Relaxed structures: monolayer PtS2 on TiC(100)

The learned potential PET-MAD placed the sheet on the contact. DFT then relaxed the sheet and the contact's outer planes.

The sheet on a slab of the contact (C40Pt7S14Ti40), relaxed in r2SCAN+rVV10:
101
Lattice="0 6.1025 0 -12.3315 -3.0513 0 0 0 27.8252" pbc="T T F"
C -10.79 -1.526 7.017
C -7.707 -1.526 7.017
C -10.79 1.526 7.017
C -7.707 1.526 7.017
C -4.624 1.526 7.017
C -1.541 1.526 7.017
C -4.624 4.577 7.017
C -1.541 4.577 7.017
Ti -9.249 0 7.117
Ti -6.166 0 7.117
Ti -3.083 0 7.117
Ti 0 0 7.117
Ti -9.249 3.051 7.117
Ti -6.166 3.051 7.117
Ti -3.083 3.051 7.117
Ti 0 3.051 7.117
Ti -10.79 -1.526 9.215
Ti -7.707 -1.526 9.215
C -9.249 0 9.188
C -6.166 0 9.188
C -3.083 0 9.188
C 0 0 9.188
Ti -10.79 1.526 9.215
Ti -7.707 1.526 9.215
Ti -4.624 1.526 9.215
Ti -1.541 1.526 9.215
C -9.249 3.051 9.188
C -6.166 3.051 9.188
C -3.083 3.051 9.188
C 0 3.051 9.188
Ti -4.624 4.577 9.215
Ti -1.541 4.577 9.215
C -10.79 -1.526 11.353
C -7.707 -1.526 11.353
Ti -9.249 0 11.357
Ti -6.166 0 11.357
Ti -3.083 0 11.357
Ti 0 0 11.357
C -10.79 1.526 11.353
C -7.707 1.526 11.353
C -4.624 1.526 11.353
C -1.541 1.526 11.353
Ti -9.249 3.051 11.357
Ti -6.166 3.051 11.357
Ti -3.083 3.051 11.357
Ti 0 3.051 11.357
C -4.624 4.577 11.353
C -1.541 4.577 11.353
Ti -10.79 -1.526 13.501
Ti -7.707 -1.526 13.501
C -9.249 0 13.524
C -6.166 0 13.524
C -3.083 0 13.524
C 0 0 13.524
Ti -10.79 1.526 13.501
Ti -7.707 1.526 13.501
Ti -4.624 1.526 13.501
Ti -1.541 1.526 13.501
C -9.249 3.051 13.524
C -6.166 3.051 13.524
C -3.083 3.051 13.524
C 0 3.051 13.524
Ti -4.624 4.577 13.501
Ti -1.541 4.577 13.501
Ti -9.228 0.004 15.64
Ti -6.129 0.006 15.635
Ti -3.05 0.004 15.611
Ti -9.28 3.055 15.609
Ti -6.203 3.057 15.634
Ti -3.105 3.055 15.64
Ti 0 3.05 15.638
Ti 0.001 6.102 15.58
C -10.795 -1.519 15.66
C -7.709 -1.521 15.675
C -10.795 1.521 15.667
C -7.714 1.527 15.677
C -4.623 1.53 15.675
C -1.536 1.532 15.661
C -4.617 4.579 15.677
C -1.536 4.573 15.668
S -8.846 0.008 18.281
S -5.362 0.022 18.283
S -1.837 0.052 18.258
S -0.009 3.048 18.262
S -10.517 3.105 18.258
S -6.988 3.075 18.282
S -3.504 3.06 18.281
Pt -10.58 -1.001 19.533
Pt -7.063 -1.01 19.54
Pt -8.808 2.043 19.513
Pt -5.288 2.041 19.54
Pt -1.771 2.049 19.532
Pt -3.543 5.094 19.514
Pt -0.01 5.101 19.456
S -10.595 1.071 20.744
S -1.756 4.121 20.745
S -8.83 -2.035 20.792
S -7.049 1.033 20.791
S -3.52 1.017 20.792
S -0.01 1.005 20.765
S -5.302 4.083 20.792

The sheet on a slab of the contact (C48Pt7S14Ti48), relaxed in r2SCAN+rVV10:
117
Lattice="0 6.1025 0 -12.3315 -3.0513 0 0 0 29.9965" pbc="T T F"
C -9.249 0 7.023
C -6.166 0 7.023
C -3.083 0 7.023
C 0 0 7.023
C -9.249 3.051 7.023
C -6.166 3.051 7.023
C -3.083 3.051 7.023
C 0 3.051 7.023
Ti -10.79 -1.526 7.127
Ti -7.707 -1.526 7.127
Ti -10.79 1.526 7.127
Ti -7.707 1.526 7.127
Ti -4.624 1.526 7.127
Ti -1.541 1.526 7.127
Ti -4.624 4.577 7.127
Ti -1.541 4.577 7.127
C -10.79 -1.526 9.196
C -7.707 -1.526 9.196
Ti -9.249 0 9.226
Ti -6.166 0 9.226
Ti -3.083 0 9.226
Ti 0 0 9.226
C -10.79 1.526 9.196
C -7.707 1.526 9.196
C -4.624 1.526 9.196
C -1.541 1.526 9.196
Ti -9.249 3.051 9.226
Ti -6.166 3.051 9.226
Ti -3.083 3.051 9.226
Ti 0 3.051 9.226
C -4.624 4.577 9.196
C -1.541 4.577 9.196
Ti -10.79 -1.526 11.365
Ti -7.707 -1.526 11.365
C -9.249 0 11.354
C -6.166 0 11.354
C -3.083 0 11.354
C 0 0 11.354
Ti -10.79 1.526 11.365
Ti -7.707 1.526 11.365
Ti -4.624 1.526 11.365
Ti -1.541 1.526 11.365
C -9.249 3.051 11.354
C -6.166 3.051 11.354
C -3.083 3.051 11.354
C 0 3.051 11.354
Ti -4.624 4.577 11.365
Ti -1.541 4.577 11.365
C -10.79 -1.526 13.524
C -7.707 -1.526 13.524
Ti -9.249 0 13.515
Ti -6.166 0 13.515
Ti -3.083 0 13.515
Ti 0 0 13.515
C -10.79 1.526 13.524
C -7.707 1.526 13.524
C -4.624 1.526 13.524
C -1.541 1.526 13.524
Ti -9.249 3.051 13.515
Ti -6.166 3.051 13.515
Ti -3.083 3.051 13.515
Ti 0 3.051 13.515
C -4.624 4.577 13.524
C -1.541 4.577 13.524
Ti -10.79 -1.526 15.659
Ti -7.707 -1.526 15.659
C -9.249 0 15.685
C -6.166 0 15.685
C -3.083 0 15.685
C 0 0 15.685
Ti -10.79 1.526 15.659
Ti -7.707 1.526 15.659
Ti -4.624 1.526 15.659
Ti -1.541 1.526 15.659
C -9.249 3.051 15.685
C -6.166 3.051 15.685
C -3.083 3.051 15.685
C 0 3.051 15.685
Ti -4.624 4.577 15.659
Ti -1.541 4.577 15.659
Ti 0 0 17.739
C -10.795 -1.52 17.823
C -7.71 -1.523 17.839
Ti -9.228 0.004 17.8
Ti -6.129 0.006 17.795
Ti -3.05 0.005 17.77
C -10.795 1.521 17.831
C -7.714 1.526 17.841
C -4.622 1.529 17.839
C -1.536 1.531 17.824
Ti -9.281 3.056 17.769
Ti -6.203 3.058 17.795
Ti -3.104 3.055 17.8
Ti 0 3.05 17.798
C -4.618 4.578 17.841
C -1.536 4.573 17.831
S -8.84 0.009 20.439
S -5.356 0.023 20.44
S -1.831 0.053 20.414
S -0.004 3.049 20.42
S -10.511 3.104 20.414
S -6.984 3.075 20.44
S -3.5 3.061 20.439
Pt -0.005 5.103 21.613
Pt -10.574 -1.001 21.69
Pt -7.057 -1.01 21.698
Pt -8.803 2.044 21.671
Pt -5.283 2.041 21.697
Pt -1.767 2.05 21.69
Pt -3.538 5.095 21.671
S -8.825 -2.035 22.95
S -7.044 1.034 22.949
S -0.005 1.004 22.923
S -10.59 1.073 22.902
S -5.297 4.084 22.95
S -1.751 4.123 22.902
S -3.516 1.017 22.95
